Relaxed structures: CoNiSn4

In CoNiSn4, every Co atom was replaced by Cu, Ru, Pd or Ir. Each began in the structure of CoNiSn4, and the atoms and the lattice relaxed within its symmetry.

CoNiSn4 (R-3m), relaxed in BEEF-vdW (VASP):
{"group": "R-3m", "cell": {"a": 4.444, "c": 21.831}, "sites": [["Co", "3a", 0, 0, 0], ["Ni", "3b", 0, 0, 0.5], ["Sn", "6c", 0, 0, 0.1234], ["Sn", "6c", 0, 0, 0.3737]]}

CoNiSn4 (R-3m), relaxed in r2SCAN+rVV10 (our DFT code):
{"group": "R-3m", "cell": {"a": 4.342, "c": 21.329}, "sites": [["Co", "3a", 0, 0, 0], ["Ni", "3b", 0, 0, 0.5], ["Sn", "6c", 0, 0, 0.1235], ["Sn", "6c", 0, 0, 0.3738]]}

CoNiSn4 (R-3m), relaxed in HSE12s (our DFT code):
{"group": "R-3m", "cell": {"a": 4.31, "c": 21.552}, "sites": [["Co", "3a", 0, 0, 0], ["Ni", "3b", 0, 0, 0.5], ["Sn", "6c", 0, 0, 0.1228], ["Sn", "6c", 0, 0, 0.3745]]}

CoNiSn4 (R-3m), relaxed in HSE06 (our DFT code):
{"group": "R-3m", "cell": {"a": 4.341, "c": 21.352}, "sites": [["Co", "3a", 0, 0, 0], ["Ni", "3b", 0, 0, 0.5], ["Sn", "6c", 0, 0, 0.1233], ["Sn", "6c", 0, 0, 0.3737]]}

CuNiSn4 (R-3m), relaxed in PBEsol (our DFT code):
{"group": "R-3m", "cell": {"a": 4.436, "c": 21.905}, "sites": [["Cu", "3a", 0, 0, 0], ["Ni", "3b", 0, 0, 0.5], ["Sn", "6c", 0, 0, 0.1268], ["Sn", "6c", 0, 0, 0.3775]]}

CuNiSn4 (R-3m), relaxed in BEEF-vdW (VASP):
{"group": "R-3m", "cell": {"a": 4.555, "c": 22.443}, "sites": [["Cu", "3a", 0, 0, 0], ["Ni", "3b", 0, 0, 0.5], ["Sn", "6c", 0, 0, 0.1271], ["Sn", "6c", 0, 0, 0.3777]]}

CuNiSn4 (R-3m), relaxed in r2SCAN+rVV10 (our DFT code):
{"group": "R-3m", "cell": {"a": 4.438, "c": 21.891}, "sites": [["Cu", "3a", 0, 0, 0], ["Ni", "3b", 0, 0, 0.5], ["Sn", "6c", 0, 0, 0.1268], ["Sn", "6c", 0, 0, 0.3773]]}

CuNiSn4 (R-3m), relaxed in HSE06 (our DFT code):
{"group": "R-3m", "cell": {"a": 4.439, "c": 22.281}, "sites": [["Cu", "3a", 0, 0, 0], ["Ni", "3b", 0, 0, 0.5], ["Sn", "6c", 0, 0, 0.1267], ["Sn", "6c", 0, 0, 0.3786]]}

RuNiSn4 (R-3m), relaxed in PBEsol (our DFT code):
{"group": "R-3m", "cell": {"a": 4.418, "c": 21.659}, "sites": [["Ni", "3b", 0, 0, 0.5], ["Ru", "3a", 0, 0, 0], ["Sn", "6c", 0, 0, 0.1257], ["Sn", "6c", 0, 0, 0.3762]]}

RuNiSn4 (R-3m), relaxed in BEEF-vdW (VASP):
{"group": "R-3m", "cell": {"a": 4.52, "c": 22.091}, "sites": [["Ni", "3b", 0, 0, 0.5], ["Ru", "3a", 0, 0, 0], ["Sn", "6c", 0, 0, 0.1256], ["Sn", "6c", 0, 0, 0.3756]]}

RuNiSn4 (R-3m), relaxed in r2SCAN+rVV10 (our DFT code):
{"group": "R-3m", "cell": {"a": 4.416, "c": 21.683}, "sites": [["Ni", "3b", 0, 0, 0.5], ["Ru", "3a", 0, 0, 0], ["Sn", "6c", 0, 0, 0.1257], ["Sn", "6c", 0, 0, 0.3763]]}

RuNiSn4 (R-3m), relaxed in HSE06 (our DFT code):
{"group": "R-3m", "cell": {"a": 4.414, "c": 21.735}, "sites": [["Ni", "3b", 0, 0, 0.5], ["Ru", "3a", 0, 0, 0], ["Sn", "6c", 0, 0, 0.1252], ["Sn", "6c", 0, 0, 0.3761]]}

PdNiSn4 (R-3m), relaxed in PBEsol (our DFT code):
{"group": "R-3m", "cell": {"a": 4.476, "c": 21.874}, "sites": [["Ni", "3b", 0, 0, 0.5], ["Pd", "3a", 0, 0, 0], ["Sn", "6c", 0, 0, 0.1281], ["Sn", "6c", 0, 0, 0.3783]]}

PdNiSn4 (R-3m), relaxed in BEEF-vdW (VASP):
{"group": "R-3m", "cell": {"a": 4.583, "c": 22.476}, "sites": [["Ni", "3b", 0, 0, 0.5], ["Pd", "3a", 0, 0, 0], ["Sn", "6c", 0, 0, 0.128], ["Sn", "6c", 0, 0, 0.3787]]}

PdNiSn4 (R-3m), relaxed in r2SCAN+rVV10 (our DFT code):
{"group": "R-3m", "cell": {"a": 4.479, "c": 21.874}, "sites": [["Ni", "3b", 0, 0, 0.5], ["Pd", "3a", 0, 0, 0], ["Sn", "6c", 0, 0, 0.1281], ["Sn", "6c", 0, 0, 0.3783]]}

PdNiSn4 (R-3m), relaxed in HSE06 (our DFT code):
{"group": "R-3m", "cell": {"a": 4.49, "c": 21.947}, "sites": [["Ni", "3b", 0, 0, 0.5], ["Pd", "3a", 0, 0, 0], ["Sn", "6c", 0, 0, 0.1282], ["Sn", "6c", 0, 0, 0.3782]]}

IrNiSn4 (R-3m), relaxed in PBEsol (our DFT code):
{"group": "R-3m", "cell": {"a": 4.444, "c": 21.673}, "sites": [["Ir", "3a", 0, 0, 0], ["Ni", "3b", 0, 0, 0.5], ["Sn", "6c", 0, 0, 0.1267], ["Sn", "6c", 0, 0, 0.3769]]}

IrNiSn4 (R-3m), relaxed in BEEF-vdW (VASP):
{"group": "R-3m", "cell": {"a": 4.537, "c": 22.156}, "sites": [["Ir", "3a", 0, 0, 0], ["Ni", "3b", 0, 0, 0.5], ["Sn", "6c", 0, 0, 0.1264], ["Sn", "6c", 0, 0, 0.3767]]}

IrNiSn4 (R-3m), relaxed in r2SCAN+rVV10 (our DFT code):
{"group": "R-3m", "cell": {"a": 4.443, "c": 21.639}, "sites": [["Ir", "3a", 0, 0, 0], ["Ni", "3b", 0, 0, 0.5], ["Sn", "6c", 0, 0, 0.1267], ["Sn", "6c", 0, 0, 0.3767]]}

IrNiSn4 (R-3m), relaxed in HSE12s (our DFT code):
{"group": "R-3m", "cell": {"a": 4.447, "c": 21.542}, "sites": [["Ir", "3a", 0, 0, 0], ["Ni", "3b", 0, 0, 0.5], ["Sn", "6c", 0, 0, 0.1267], ["Sn", "6c", 0, 0, 0.3762]]}

IrNiSn4 (R-3m), relaxed in HSE06 (our DFT code):
{"group": "R-3m", "cell": {"a": 4.453, "c": 21.616}, "sites": [["Ir", "3a", 0, 0, 0], ["Ni", "3b", 0, 0, 0.5], ["Sn", "6c", 0, 0, 0.1266], ["Sn", "6c", 0, 0, 0.3762]]}

PdNiSn4 (R-3m), held on the lattice of CoNiSn4, relaxed in r2SCAN (our DFT code):
{"group": "R-3m", "cell": {"a": 4.361, "c": 21.42}, "sites": [["Ni", "3b", 0, 0, 0.5], ["Pd", "3a", 0, 0, 0], ["Sn", "6c", 0, 0, 0.1281], ["Sn", "6c", 0, 0, 0.3786]]}

PdNiSn4 (R-3m), held on the lattice of CoNiSn4, relaxed in PBEsol (our DFT code):
{"group": "R-3m", "cell": {"a": 4.344, "c": 21.321}, "sites": [["Ni", "3b", 0, 0, 0.5], ["Pd", "3a", 0, 0, 0], ["Sn", "6c", 0, 0, 0.1281], ["Sn", "6c", 0, 0, 0.3786]]}

PdNiSn4 (R-3m), held on the lattice of CoNiSn4, relaxed in BEEF-vdW (VASP):
{"group": "R-3m", "cell": {"a": 4.444, "c": 21.831}, "sites": [["Ni", "3b", 0, 0, 0.5], ["Pd", "3a", 0, 0, 0], ["Sn", "6c", 0, 0, 0.1281], ["Sn", "6c", 0, 0, 0.3787]]}

PdNiSn4 (R-3m), held on the lattice of CoNiSn4, relaxed in r2SCAN+rVV10 (our DFT code):
{"group": "R-3m", "cell": {"a": 4.342, "c": 21.329}, "sites": [["Ni", "3b", 0, 0, 0.5], ["Pd", "3a", 0, 0, 0], ["Sn", "6c", 0, 0, 0.1281], ["Sn", "6c", 0, 0, 0.3786]]}

PdNiSn4 (R-3m), held on the lattice of CoNiSn4, relaxed in HSE06 (our DFT code):
{"group": "R-3m", "cell": {"a": 4.341, "c": 21.35}, "sites": [["Ni", "3b", 0, 0, 0.5], ["Pd", "3a", 0, 0, 0], ["Sn", "6c", 0, 0, 0.1281], ["Sn", "6c", 0, 0, 0.3786]]}
